Relaxed structures: Mg2Cd3Se5

In Mg2Cd3Se5, one Se atom in 25 (site 1 of 3) was replaced by As, I or Bi. All runs used one cell of 50 atoms, in which the atoms and the lattice relaxed.

Mg2Cd3Se5 (I-4m2), relaxed in r2SCAN:
{"group": "I-4m2", "cell": {"a": 4.291, "c": 30.173}, "sites": [["Cd", "2a", 0, 0, 0], ["Cd", "4e", 0, 0, 0.1984], ["Mg", "4e", 0, 0, 0.4008], ["Se", "2c", 0, 0.5, 0.25], ["Se", "4f", 0, 0.5, 0.0518], ["Se", "4f", 0, 0.5, 0.6466]]}

As substituting for Se (site 1 of 3) in Mg2Cd3Se5 (I-4m2), 1 in 25, relaxed in r2SCAN:
{"group": "I-4", "cell": {"a": 9.563, "c": 30.377}, "sites": [["As", "2d", 0, 0.5, 0.75], ["Cd", "2a", 0, 0, 0], ["Cd", "4e", 0, 0, 0.1987], ["Cd", "8g", 0.0965, 0.693, 0.6983], ["Cd", "8g", 0.0998, 0.6994, 0.5003], ["Cd", "8g", 0.1013, 0.7005, 0.3014], ["Mg", "4e", 0, 0, 0.4014], ["Mg", "8g", 0.0996, 0.6992, 0.0991], ["Mg", "8g", 0.1002, 0.7011, 0.9007], ["Se", "4f", 0, 0.5, 0.1471], ["Se", "4f", 0, 0.5, 0.5522], ["Se", "8g", 0.0998, 0.2005, 0.0516], ["Se", "8g", 0.0999, 0.2005, 0.4484], ["Se", "8g", 0.1003, 0.1988, 0.6462], ["Se", "8g", 0.1006, 0.1984, 0.8536], ["Se", "8g", 0.1013, 0.1992, 0.2506]]}

As substituting for Se (site 1 of 3) in Mg2Cd3Se5 (I-4m2), 1 in 25, relaxed in PBEsol:
{"group": "I-4", "cell": {"a": 9.513, "c": 30.159}, "sites": [["As", "2a", 0, 0, 0], ["Cd", "2c", 0, 0.5, 0.25], ["Cd", "4f", 0, 0.5, 0.051], ["Cd", "8g", 0.0965, 0.1932, 0.9486], ["Cd", "8g", 0.0998, 0.1993, 0.7503], ["Cd", "8g", 0.1015, 0.2004, 0.551], ["Mg", "4f", 0, 0.5, 0.6513], ["Mg", "8g", 0.0994, 0.199, 0.3492], ["Mg", "8g", 0.1002, 0.2012, 0.1505], ["Se", "4e", 0, 0, 0.198], ["Se", "4e", 0, 0, 0.3979], ["Se", "8g", 0.0999, 0.7007, 0.6988], ["Se", "8g", 0.0999, 0.7005, 0.3012], ["Se", "8g", 0.1003, 0.6987, 0.8969], ["Se", "8g", 0.1008, 0.6983, 0.1029], ["Se", "8g", 0.1013, 0.699, 0.5007]]}

I substituting for Se (site 1 of 3) in Mg2Cd3Se5 (I-4m2), 1 in 25, relaxed in r2SCAN:
{"group": "I-4", "cell": {"a": 9.652, "c": 30.413}, "sites": [["Cd", "2a", 0, 0, 0], ["Cd", "4e", 0, 0, 0.1986], ["Cd", "8g", 0.0994, 0.6982, 0.302], ["Cd", "8g", 0.0999, 0.7002, 0.5], ["Cd", "8g", 0.113, 0.7259, 0.691], ["I", "2d", 0, 0.5, 0.75], ["Mg", "4e", 0, 0, 0.403], ["Mg", "8g", 0.0973, 0.6994, 0.0979], ["Mg", "8g", 0.0998, 0.6994, 0.9021], ["Se", "4f", 0, 0.5, 0.1459], ["Se", "4f", 0, 0.5, 0.5515], ["Se", "8g", 0.0978, 0.2013, 0.2496], ["Se", "8g", 0.0988, 0.1959, 0.855], ["Se", "8g", 0.1008, 0.2011, 0.4485], ["Se", "8g", 0.1012, 0.1997, 0.0513], ["Se", "8g", 0.1033, 0.1973, 0.645]]}

I substituting for Se (site 1 of 3) in Mg2Cd3Se5 (I-4m2), 1 in 25, relaxed in PBEsol:
{"group": "I-4", "cell": {"a": 9.598, "c": 30.195}, "sites": [["Cd", "2a", 0, 0, 0], ["Cd", "4e", 0, 0, 0.199], ["Cd", "8g", 0.099, 0.6984, 0.3016], ["Cd", "8g", 0.1, 0.7004, 0.4999], ["Cd", "8g", 0.1122, 0.7247, 0.6916], ["I", "2d", 0, 0.5, 0.75], ["Mg", "4e", 0, 0, 0.4027], ["Mg", "8g", 0.0975, 0.6994, 0.0982], ["Mg", "8g", 0.0997, 0.6992, 0.902], ["Se", "4f", 0, 0.5, 0.1467], ["Se", "4f", 0, 0.5, 0.5509], ["Se", "8g", 0.098, 0.2014, 0.2496], ["Se", "8g", 0.0986, 0.196, 0.8542], ["Se", "8g", 0.1008, 0.2011, 0.4489], ["Se", "8g", 0.1011, 0.1996, 0.0509], ["Se", "8g", 0.1036, 0.1973, 0.6457]]}

Bi substituting for Se (site 1 of 3) in Mg2Cd3Se5 (I-4m2), 1 in 25, spin-polarized, relaxed in r2SCAN:
{"group": "I-4", "cell": {"a": 9.599, "c": 30.508}, "sites": [["Bi", "2d", 0, 0.5, 0.75], ["Cd", "2a", 0, 0, 0], ["Cd", "4e", 0, 0, 0.1993], ["Cd", "8g", 0.0995, 0.6991, 0.5006], ["Cd", "8g", 0.1021, 0.6992, 0.3013], ["Cd", "8g", 0.1043, 0.7087, 0.6926], ["Mg", "4e", 0, 0, 0.4033], ["Mg", "8g", 0.0969, 0.698, 0.0982], ["Mg", "8g", 0.1001, 0.7016, 0.9014], ["Se", "4f", 0, 0.5, 0.1468], ["Se", "4f", 0, 0.5, 0.5524], ["Se", "8g", 0.0993, 0.1998, 0.2508], ["Se", "8g", 0.1, 0.1928, 0.8553], ["Se", "8g", 0.1005, 0.2019, 0.449], ["Se", "8g", 0.1007, 0.2008, 0.0508], ["Se", "8g", 0.1042, 0.1951, 0.6443]]}

Bi substituting for Se (site 1 of 3) in Mg2Cd3Se5 (I-4m2), 1 in 25, spin-polarized, relaxed in PBEsol:
{"group": "I-4", "cell": {"a": 9.55, "c": 30.285}, "sites": [["Bi", "2d", 0, 0.5, 0.75], ["Cd", "2a", 0, 0, 0], ["Cd", "4e", 0, 0, 0.1998], ["Cd", "8g", 0.0996, 0.699, 0.5006], ["Cd", "8g", 0.102, 0.6994, 0.3009], ["Cd", "8g", 0.1042, 0.7084, 0.6928], ["Mg", "4e", 0, 0, 0.4033], ["Mg", "8g", 0.0966, 0.6977, 0.0984], ["Mg", "8g", 0.1001, 0.7016, 0.9011], ["Se", "4f", 0, 0.5, 0.1477], ["Se", "4f", 0, 0.5, 0.5521], ["Se", "8g", 0.0999, 0.1997, 0.2509], ["Se", "8g", 0.1, 0.1924, 0.8546], ["Se", "8g", 0.1005, 0.2022, 0.4494], ["Se", "8g", 0.1008, 0.2007, 0.0505], ["Se", "8g", 0.1043, 0.1948, 0.645]]}
